Relaxed crystal structures

Cu2HgSiTe2Se2 (P1), relaxed in r2SCAN:
{"group": "P1", "cell": {"a": 5.878, "b": 5.854, "c": 7.151, "alpha": 66.57, "beta": 65.96, "gamma": 90.03}, "sites": [["Cu", "1a", 0.978, 0, 0], ["Cu", "1a", 0.7454, 0.282, 0.501], ["Hg", "1a", 0.2473, 0.7391, 0.4987], ["Si", "1a", 0.5213, 0.5005, 0.0002], ["Te", "1a", 0.1152, 0.1619, 0.2365], ["Te", "1a", 0.3937, 0.8866, 0.7642], ["Se", "1a", 0.6473, 0.6144, 0.2258], ["Se", "1a", 0.8378, 0.357, 0.7738]]}
